Relaxed surfaces of CuRb3O2 (P41212)

Miller indices refer to the conventional cell with roughly a = 6.3 Å, c = 14.8 Å. A slab's termination, or an adsorbate's site, needn't be the most stable one. Unless it was free, the lattice is the bulk crystal's, which may come from another functional.

A (114) slab (16 Cu, 32 O and 48 Rb atoms), relaxed in r2SCAN+rVV10 with the first 44 atoms held:
96
Lattice="8.8209 0 0 0 22.548 0 0 0 26.7813" pbc="T T F"
Rb 0 17.048 11.635
O 6.172 16.458 11.74
O 2.648 5.048 11.848
Rb 2.204 13.975 11.826
Rb 2.206 19.624 11.84
Rb 6.32 2.482 12.024
Rb 6.911 8.108 12.01
Rb 0.613 10.931 12.017
Cu 4.466 10.931 12.017
Rb 6.911 13.754 12.025
Cu 4.41 16.612 11.983
Rb 6.32 19.38 12.011
Cu 4.355 22.205 12.017
Rb 8.208 22.205 12.017
Cu 4.41 5.25 12.052
Rb 2.206 2.239 12.194
Rb 2.204 7.887 12.209
O 2.648 16.814 12.186
O 6.172 5.404 12.295
Rb 0 4.814 12.399
O 4.498 9.375 12.891
O 4.323 21.004 13.338
O 8.734 19.955 13.443
O 0.087 9.037 13.89
Rb 4.41 13.597 14.382
O 1.762 13.008 14.486
O 7.059 1.597 14.595
Rb 6.615 10.525 14.573
Rb 6.617 16.173 14.587
Cu 0 13.161 14.729
Cu 0 1.8 14.799
Rb 2.501 4.657 14.756
Cu 0.056 7.48 14.764
Rb 5.024 7.48 14.764
Rb 2.501 10.304 14.772
Rb 1.909 15.929 14.758
Rb 3.797 18.754 14.764
Cu 8.765 18.754 14.764
Rb 1.909 21.579 14.77
O 7.059 13.363 14.933
Rb 6.617 21.336 14.941
O 1.762 1.953 15.042
Rb 6.615 4.436 14.955
Rb 4.41 1.363 15.146
Rb 8.244 6.864 7.02
Rb 7.569 18.224 7.722
O 8.647 4.758 8.423
O 8.549 16.106 8.83
Rb 6.776 0.619 8.984
O 7.097 8.409 9.135
Rb 2.309 11.58 9.085
Rb 2.178 17.284 9.104
O 1.911 20.075 9.145
Rb 2.002 0.517 9.158
Rb 4.507 20.652 9.233
Rb 2.133 5.732 9.299
Rb 6.851 11.342 9.256
Cu 0.151 20.281 9.303
Cu 8.72 3.279 9.412
Cu 0.047 8.67 9.388
Cu 0.02 14.432 9.368
Rb 5.858 15.372 9.359
O 7.191 20.418 9.445
Rb 6.388 5.582 9.534
O 1.792 8.866 9.644
Rb 4.435 8.687 9.82
O 0.144 12.831 10.162
O 8.739 1.871 10.525
O 4.434 0.684 10.557
O 4.546 12.363 10.942
O 0.136 6.048 15.839
O 0.024 17.728 16.224
O 4.328 16.54 16.257
O 4.555 5.581 16.62
Rb 0.025 9.725 16.961
O 6.202 9.545 17.137
Rb 1.978 12.829 17.248
O 2.78 20.542 17.336
Rb 1.447 3.04 17.422
Cu 4.43 3.979 17.413
Cu 4.457 9.741 17.393
Cu 4.309 15.132 17.369
Rb 2.44 7.07 17.526
Rb 6.544 12.68 17.482
Rb 0.096 20.308 17.548
Cu 4.562 20.679 17.479
O 2.686 10.002 17.647
Rb 6.413 17.894 17.623
O 6.322 20.884 17.636
Rb 6.588 1.127 17.678
Rb 6.72 6.831 17.696
Rb 2.366 17.792 17.797
O 4.138 2.305 17.952
O 4.236 13.653 18.359
Rb 3.159 0.187 19.06
Rb 3.834 11.548 19.762

A (102) slab (12 Cu, 24 O and 36 Rb atoms), relaxed in r2SCAN+rVV10 with the first 24 atoms held:
72
Lattice="6.2373 0 0 0 18.7828 0 0 0 29.2406" pbc="T T F"
Rb 5.804 3.443 12.613
Rb 3.552 8.139 12.613
Rb 0.208 9.871 13.292
Rb 3.328 14.58 13.305
O 1.811 2.233 13.545
O 1.184 16.402 13.453
Rb 6.029 0.201 13.605
Rb 2.909 4.911 13.616
O 1.934 12.133 13.832
O 1.308 7.355 13.925
Cu 3.079 1.633 14.65
Cu 0.039 6.329 14.65
Cu 3.158 11.077 14.591
Cu 6.198 15.773 14.591
O 4.426 10.051 15.316
O 5.053 5.273 15.408
Rb 6.027 12.495 15.624
Rb 2.91 17.205 15.635
O 4.93 15.174 15.695
O 4.303 1.005 15.787
Rb 0.21 2.827 15.936
Rb 3.327 7.535 15.949
Rb 0.434 9.268 16.628
Rb 2.685 13.963 16.628
Rb 5.641 7.535 8.327
Rb 3.636 12.414 8.285
Rb 0.383 14.159 8.533
Rb 2.932 18.466 8.503
Rb 0.237 4.06 8.701
Rb 2.686 9.052 8.933
O 1.681 6.542 9.08
O 1.251 1.661 9.151
O 1.388 11.583 9.411
O 1.88 16.153 9.587
Cu 0.041 10.52 9.911
Cu 3.057 5.86 10.008
Cu 3.218 15.073 9.953
Cu 6.124 1.043 10.068
O 4.546 13.962 10.429
O 5.008 9.391 10.501
Rb 3.03 2.574 10.906
O 4.358 5.212 11.042
Rb 5.867 16.639 10.961
O 4.789 0.426 11.054
Rb 0.203 6.898 11.391
Rb 3.403 11.618 11.415
Rb 0.545 13.497 11.862
Rb 2.518 18.137 11.875
Rb 3.664 3.909 17.379
Rb 5.637 18.052 17.366
Rb 0.285 5.788 17.826
Rb 3.321 10.508 17.85
O 1.239 12.194 18.199
O 1.671 16.98 18.186
Rb 2.749 0.767 18.28
Rb 6.149 14.832 18.335
O 1.889 8.015 18.74
O 1.428 3.444 18.812
Cu 6.176 11.546 19.232
Cu 3.005 16.364 19.173
Cu 0.099 2.333 19.288
Cu 3.159 6.886 19.33
O 4.998 1.253 19.653
O 4.506 5.823 19.83
O 4.37 15.746 20.09
O 4.799 10.864 20.16
Rb 5.805 8.354 20.307
Rb 3.356 13.346 20.539
Rb 3.501 3.247 20.708
Rb 6.051 17.723 20.738
Rb 2.522 9.871 20.914
Rb 0.517 4.993 20.955

A (001) slab (4 Cu, 8 O and 12 Rb atoms), relaxed in r2SCAN+rVV10:
24
Lattice="6.2373 0 0 0 6.2373 0 0 0 29.924" pbc="T T F"
Rb 6.073 2.774 8.047
O 1.838 1.992 9.614
Cu 3.225 3.122 9.706
O 4.679 4.149 9.939
Rb 0.74 5.713 9.968
Rb 3.62 0.218 11.229
Rb 0.274 2.893 11.635
O 1.418 5.165 12.825
Cu 0.101 0.064 13.232
Rb 3.578 3.572 13.222
O 5.086 1.283 13.593
Rb 2.908 0.263 14.894
Rb 0.211 3.382 15.03
O 4.269 4.402 16.331
Rb 5.778 0.454 16.702
Cu 3.018 3.183 16.692
O 1.701 2.046 17.099
Rb 2.845 6.012 18.289
Rb 5.735 3.336 18.695
O 4.677 1.03 19.985
Rb 2.379 2.595 19.956
Cu 6.131 0.003 20.218
O 1.281 5.11 20.31
Rb 3.283 5.892 21.877

A (112) slab (12 Cu, 24 O and 36 Rb atoms), relaxed in r2SCAN+rVV10 with the first 36 atoms held:
72
Lattice="8.8209 0 0 0 16.5827 0 0 0 29.4628" pbc="T T F"
O 0.087 11.338 12.337
Rb 0 15.816 12.345
O 4.323 3.53 12.641
O 6.172 15.294 12.638
O 7.059 6.91 12.786
Cu 4.41 15.519 12.817
Cu 0 7.169 12.911
O 2.648 15.778 12.942
O 8.734 2.575 13.087
O 1.762 7.394 13.09
Rb 4.41 6.872 13.383
O 4.498 11.35 13.391
Rb 2.204 12.98 13.542
Rb 1.909 4.547 13.802
Rb 6.911 12.838 13.803
Rb 6.617 4.374 14.043
Rb 3.797 1.88 14.731
Cu 8.765 1.88 14.731
Rb 0.613 10.171 14.731
Cu 4.466 10.171 14.731
Rb 6.617 15.968 15.419
Rb 6.911 7.505 15.659
Rb 1.909 15.795 15.661
Rb 2.204 7.362 15.92
O 4.498 8.992 16.072
Rb 4.41 13.47 16.079
O 8.734 1.184 16.375
O 1.762 12.948 16.373
O 2.648 4.564 16.521
Cu 4.41 4.823 16.646
Cu 0 13.173 16.552
O 7.059 13.432 16.677
O 4.323 0.229 16.822
O 6.172 5.048 16.824
Rb 0 4.526 17.118
O 0.087 9.004 17.126
Rb 0.492 15.031 7.601
Rb 7.273 3.118 7.78
Rb 4.323 1.699 8.922
O 7.076 0.849 9.137
O 1.829 0.567 9.181
Cu 0.057 0.841 9.225
O 5.946 4.355 9.588
O 0.161 13.794 9.77
Rb 6.483 14.747 10.001
Rb 6.217 6.872 10.196
Rb 2.611 14.769 10.303
Cu 0.1 12.496 10.978
Cu 4.982 4.065 11.079
Rb 8.431 4.253 11.073
Rb 2.243 1.694 11.733
Rb 2.299 9.782 11.795
Rb 6.439 1.439 11.858
Rb 6.66 9.903 12.126
Rb 6.66 10.439 17.337
Rb 6.439 2.321 17.605
Rb 2.243 2.065 17.73
Rb 2.299 10.561 17.668
Rb 8.431 16.089 18.39
Cu 4.982 16.277 18.384
Cu 0.1 7.846 18.484
Rb 2.611 5.573 19.16
Rb 6.217 13.47 19.266
Rb 6.483 5.595 19.462
O 0.161 6.548 19.693
O 5.946 15.987 19.875
Cu 0.057 2.919 20.238
O 7.076 2.91 20.326
O 1.829 3.192 20.282
Rb 4.323 2.061 20.541
Rb 7.273 0.642 21.683
Rb 0.492 5.311 21.862

A (112) slab (12 Cu, 24 O and 36 Rb atoms), relaxed in r2SCAN+rVV10 with the first 30 atoms held:
72
Lattice="8.8209 0 0 0 16.5827 0 0 0 27.2601" pbc="T T F"
O 6.172 3.404 11.537
Cu 4.41 3.629 11.716
O 7.059 11.602 11.685
O 2.648 3.887 11.841
Cu 0 11.861 11.81
O 8.734 7.267 11.986
O 1.762 12.086 11.988
Rb 4.41 11.564 12.282
O 4.498 16.042 12.29
Rb 2.204 1.09 12.441
Rb 6.911 0.947 12.702
Rb 1.909 9.239 12.7
Rb 6.617 9.066 12.942
Rb 3.797 6.572 13.63
Cu 8.765 6.572 13.63
Rb 0.613 14.863 13.63
Cu 4.466 14.863 13.63
Rb 6.617 4.077 14.318
Rb 1.909 3.904 14.56
Rb 6.911 12.197 14.558
Rb 2.204 12.054 14.819
Rb 4.41 1.579 14.978
O 4.498 13.684 14.97
O 1.762 1.058 15.272
O 8.734 5.876 15.274
O 2.648 9.256 15.419
Cu 0 1.283 15.45
Cu 4.41 9.515 15.545
O 7.059 1.541 15.575
O 6.172 9.74 15.723
Rb 5.318 12.15 7.089
Rb 8.674 15.139 8.024
O 2.346 14.085 8.146
Cu 4.054 14.536 8.17
O 5.835 14.709 8.319
Rb 6.595 3.294 8.792
O 4.7 10.335 8.841
Rb 2.532 2.792 9.023
Rb 2.263 11.55 9.115
O 0.072 2.474 9.207
Rb 7.291 10.156 9.505
Rb 5.243 0.314 9.884
Cu 8.812 0.944 10.127
Cu 4.422 9.094 10.075
Rb 2.189 6.465 10.553
Rb 6.344 6.34 10.845
Rb 2.318 14.578 10.835
Rb 6.627 14.178 10.933
O 8.772 16.085 11.175
O 4.268 8.013 11.496
Rb 0.002 3.935 11.582
Rb 0.002 9.209 15.678
O 4.268 5.131 15.764
O 8.772 13.642 16.085
Rb 6.627 15.548 16.327
Rb 6.344 6.804 16.415
Rb 2.318 15.149 16.425
Rb 2.189 6.679 16.707
Cu 8.812 12.2 17.133
Cu 4.422 4.05 17.185
Rb 5.243 12.83 17.376
Rb 7.291 2.988 17.755
Rb 2.263 1.594 18.145
O 0.072 10.67 18.053
Rb 2.532 10.352 18.237
O 4.7 2.809 18.419
Rb 6.595 9.85 18.468
O 5.835 15.017 18.941
Cu 4.054 15.19 19.09
O 2.346 15.641 19.114
Rb 8.674 14.588 19.236
Rb 5.318 0.993 20.171

A (102) slab (20 Cu, 40 O and 60 Rb atoms), relaxed in r2SCAN+rVV10 with the first 44 atoms held:
120
Lattice="6.2373 0 0 0 18.7828 0 0 0 38.5666" pbc="T T F"
O 4.426 10.051 15.316
O 5.053 5.273 15.408
Rb 6.027 12.495 15.624
Rb 2.91 17.205 15.635
O 4.93 15.174 15.695
O 4.303 1.005 15.787
Rb 0.21 2.827 15.936
Rb 3.327 7.535 15.949
Rb 0.434 9.268 16.628
Rb 2.685 13.963 16.628
Rb 3.552 3.996 17.276
Rb 5.804 18.083 17.276
Rb 0.208 5.729 17.955
Rb 3.328 10.437 17.968
O 1.184 12.259 18.116
O 1.811 16.873 18.208
Rb 2.909 0.769 18.279
Rb 6.029 14.842 18.268
O 1.934 7.99 18.495
O 1.308 3.213 18.588
Cu 0.039 2.187 19.313
Cu 3.158 6.935 19.254
Cu 6.198 11.63 19.254
Cu 3.079 16.274 19.313
O 4.426 5.909 19.979
O 5.053 1.131 20.071
Rb 6.027 8.352 20.287
Rb 2.91 13.062 20.298
O 4.93 11.031 20.358
O 4.303 15.645 20.45
Rb 3.327 3.392 20.612
Rb 0.21 17.467 20.599
Rb 0.434 5.125 21.291
Rb 2.685 9.821 21.291
Rb 5.804 13.941 21.939
Rb 3.552 18.636 21.939
Rb 0.208 1.586 22.618
Rb 3.328 6.295 22.631
O 1.184 8.117 22.779
Rb 6.029 10.699 22.931
O 1.811 12.73 22.871
Rb 2.909 15.409 22.942
O 1.934 3.848 23.158
O 1.308 17.853 23.251
Rb 3.655 12.373 8.304
Rb 5.603 7.463 8.378
Rb 0.393 14.123 8.537
Rb 2.932 18.433 8.514
Rb 0.229 4.027 8.707
Rb 2.663 9.024 8.908
O 1.669 6.515 9.112
O 1.25 1.625 9.194
O 1.392 11.557 9.409
O 1.88 16.123 9.598
Cu 0.035 10.499 9.893
Cu 3.072 5.817 9.98
Cu 3.222 15.046 9.955
Cu 6.114 0.986 10.082
O 4.555 13.94 10.432
O 4.99 9.377 10.47
Rb 3.061 2.542 10.898
O 4.434 5.153 10.92
Rb 5.863 16.593 10.962
O 4.771 0.362 11.059
Rb 0.217 6.89 11.429
Rb 3.407 11.599 11.43
Rb 0.567 13.475 11.871
Rb 2.48 18.119 11.873
Rb 5.904 3.413 12.495
Rb 3.533 8.143 12.582
Rb 0.206 9.885 13.272
Rb 3.369 14.595 13.292
O 1.213 16.335 13.475
Rb 5.965 0.172 13.613
O 1.808 2.267 13.57
Rb 2.976 4.87 13.566
O 1.92 12.105 13.831
O 1.332 7.369 13.967
Cu 3.144 11.06 14.603
Cu 6.217 15.742 14.604
Cu 3.073 1.645 14.66
Cu 0.055 6.325 14.673
Cu 3.174 2.796 23.894
Cu 6.192 7.476 23.906
Cu 3.099 12.162 23.963
Cu 0.026 16.844 23.964
O 4.45 1.752 24.6
O 5.039 15.799 24.735
Rb 6.094 4.251 25
O 4.926 6.854 24.996
Rb 2.847 8.949 24.954
O 4.332 11.569 25.092
Rb 0.251 13.309 25.275
Rb 3.325 18.019 25.295
Rb 0.414 0.978 25.984
Rb 2.786 5.708 26.071
Rb 5.599 9.785 26.694
Rb 3.686 14.429 26.696
Rb 3.336 2.231 27.138
Rb 0.288 16.305 27.137
O 1.652 8.759 27.507
O 1.316 3.968 27.647
Rb 2.745 11.311 27.604
Rb 6.18 6.579 27.669
O 1.437 13.964 28.134
O 1.871 18.527 28.097
Cu 2.995 8.135 28.485
Cu 6.19 3.304 28.586
Cu 0.103 12.858 28.612
Cu 3.153 17.405 28.673
O 4.998 11.781 28.969
O 4.511 16.347 29.157
O 4.369 7.496 29.372
O 4.787 2.606 29.455
Rb 5.781 0.097 29.658
Rb 3.347 5.094 29.86
Rb 3.512 13.781 30.03
Rb 6.051 9.471 30.053
Rb 2.485 1.658 30.188
Rb 0.537 15.531 30.263

A (114) slab (24 Cu, 48 O and 72 Rb atoms), relaxed in r2SCAN+rVV10 with the first 50 atoms held:
144
Lattice="8.8209 0 0 0 22.548 0 0 0 32.2746" pbc="T T F"
O 4.323 21.004 13.338
O 8.734 19.955 13.443
O 0.087 9.037 13.89
Rb 4.41 13.597 14.382
O 1.762 13.008 14.486
O 7.059 1.597 14.595
Rb 6.615 10.525 14.573
Rb 6.617 16.173 14.587
Cu 0 13.161 14.729
Cu 0 1.8 14.799
Rb 2.501 4.657 14.756
Cu 0.056 7.48 14.764
Rb 5.024 7.48 14.764
Rb 2.501 10.304 14.772
Rb 1.909 15.929 14.758
Rb 3.797 18.754 14.764
Cu 8.765 18.754 14.764
Rb 1.909 21.579 14.77
O 7.059 13.363 14.933
Rb 6.617 21.336 14.941
O 1.762 1.953 15.042
Rb 6.615 4.436 14.955
Rb 4.41 1.363 15.146
O 0.087 5.924 15.638
O 8.734 17.553 16.085
O 4.323 16.504 16.19
O 4.498 5.586 16.637
Rb 0 10.146 17.129
O 6.172 9.557 17.233
Rb 2.204 7.074 17.319
Rb 2.206 12.722 17.333
O 2.648 20.694 17.342
Rb 6.911 1.206 17.503
Rb 0.613 4.029 17.511
Cu 4.466 4.029 17.511
Rb 6.911 6.853 17.518
Cu 4.41 9.71 17.476
Rb 6.32 12.479 17.504
Cu 4.355 15.303 17.511
Rb 8.208 15.303 17.511
Rb 6.32 18.128 17.517
Cu 4.41 20.897 17.545
Rb 2.204 0.985 17.702
O 2.648 9.912 17.68
Rb 2.206 17.885 17.688
O 6.172 21.05 17.788
Rb 0 20.461 17.893
O 4.498 2.473 18.385
O 4.323 14.103 18.831
O 8.734 13.054 18.937
Rb 8.265 6.781 7.002
Rb 7.273 17.993 7.769
O 8.677 4.704 8.431
Rb 6.753 0.441 8.934
O 8.332 15.94 8.863
Rb 2.315 11.454 8.969
Rb 1.933 0.343 9.066
O 7.148 8.303 9.132
Rb 6.961 11.246 9.1
Rb 1.989 17.195 9.084
O 1.797 20.012 9.187
Rb 4.399 20.499 9.227
Cu 0.028 20.125 9.286
Cu 8.727 3.198 9.376
Rb 2.126 5.726 9.369
Cu 0.095 8.565 9.402
Cu 8.758 14.292 9.371
O 7.065 20.222 9.404
Rb 5.592 14.943 9.512
Rb 6.431 5.542 9.566
O 1.836 8.764 9.68
Rb 4.487 8.612 9.835
O 0.216 12.699 10.144
O 8.729 1.756 10.437
O 4.403 0.59 10.477
O 4.693 12.4 10.596
Rb 8.567 16.916 11.552
Rb 2.327 13.896 11.672
Cu 4.591 11.039 11.761
Rb 2.338 2.273 11.922
Rb 6.257 2.406 11.895
O 5.957 16.266 11.914
Rb 2.139 19.525 11.896
O 2.642 5.122 11.987
Rb 6.982 8.095 12.033
Rb 0.746 10.897 12.036
Cu 4.2 16.554 11.951
O 2.431 16.732 11.964
Rb 6.321 19.284 11.956
Cu 4.374 22.131 11.959
Rb 8.236 22.179 12.015
Cu 4.408 5.281 12.122
Rb 6.969 13.533 12.074
O 6.174 5.404 12.334
Rb 2.237 7.881 12.285
Rb 8.819 4.78 12.455
O 4.532 9.571 12.801
O 0.122 1.939 19.473
Rb 4.409 6.73 19.819
O 1.764 6.105 19.94
Rb 6.647 3.629 19.989
Rb 5.156 0.613 20.238
Rb 2.571 3.415 20.242
Cu 8.819 6.229 20.152
Rb 2.558 20.525 20.201
O 7.052 6.387 20.287
Rb 3.825 11.879 20.259
Cu 8.785 11.927 20.315
Rb 1.911 14.774 20.318
O 6.842 17.325 20.31
Cu 8.611 17.503 20.324
Rb 1.847 9.104 20.38
Rb 6.749 9.236 20.353
Rb 6.55 14.533 20.379
O 1.547 17.792 20.361
Cu 0.181 0.471 20.514
Rb 6.737 20.162 20.602
Rb 4.157 17.142 20.722
O 0.282 21.657 21.679
O 4.318 9.754 21.838
O 8.813 10.92 21.797
O 4.626 21.358 22.13
Rb 0.076 2.897 22.44
O 6.246 2.745 22.595
Rb 2.02 5.967 22.709
Rb 1.182 19.114 22.763
Cu 4.505 2.944 22.872
Rb 6.536 5.784 22.906
Cu 4.317 8.311 22.899
O 2.654 13.836 22.871
Cu 4.347 19.765 22.904
Rb 8.809 13.559 23.047
Cu 4.439 13.933 22.988
O 2.738 3.207 23.143
O 6.208 14.046 23.088
Rb 2.551 0.264 23.174
Rb 6.344 11.166 23.209
Rb 6.4 16.862 23.191
Rb 6.725 0.056 23.306
Rb 2.342 11.069 23.34
O 3.922 18.118 23.412
O 4.267 6.805 23.844
Rb 2.862 16.065 24.505
Rb 3.855 4.729 25.272

A (001) slab (8 Cu, 16 O and 24 Rb atoms), relaxed in r2SCAN+rVV10 with the first 26 atoms held:
48
Lattice="6.2373 0 0 0 6.2373 0 0 0 43.966" pbc="T T F"
Rb 2.909 0.208 14.953
Rb 0.21 3.327 14.971
O 4.303 4.426 16.432
Rb 5.804 0.434 16.717
Cu 3.079 3.158 16.717
O 1.811 1.934 17.003
Rb 6.029 3.328 18.482
Rb 2.91 6.027 18.463
O 4.93 1.184 19.942
Rb 2.685 2.685 20.228
Cu 6.198 6.198 20.228
O 1.184 4.93 20.513
Rb 6.027 2.91 21.992
Rb 3.328 6.029 21.974
O 1.934 1.811 23.453
Cu 3.158 3.079 23.738
Rb 0.434 5.804 23.738
O 4.426 4.303 24.024
Rb 3.327 0.21 25.484
Rb 0.208 2.909 25.503
O 1.308 5.053 26.963
Cu 0.039 0.039 27.249
Rb 3.552 3.552 27.249
O 5.053 1.308 27.534
Rb 2.909 0.208 28.995
Rb 0.21 3.327 29.013
Rb 6.031 2.731 8.035
O 1.801 1.943 9.595
Cu 3.187 3.074 9.696
O 4.638 4.104 9.934
Rb 0.697 5.674 9.959
Rb 3.576 0.171 11.249
Rb 0.238 2.847 11.61
O 1.386 5.106 12.834
Cu 0.082 0.023 13.229
Rb 3.542 3.519 13.206
O 5.072 1.253 13.575
O 4.284 4.371 30.391
Cu 3.037 3.142 30.737
Rb 5.814 0.4 30.759
O 1.733 1.987 31.132
Rb 2.88 5.966 32.356
Rb 5.78 3.289 32.717
O 4.718 0.985 34.032
Rb 2.422 2.555 34.007
Cu 6.169 6.193 34.27
O 1.317 5.062 34.371
Rb 3.325 5.849 35.931
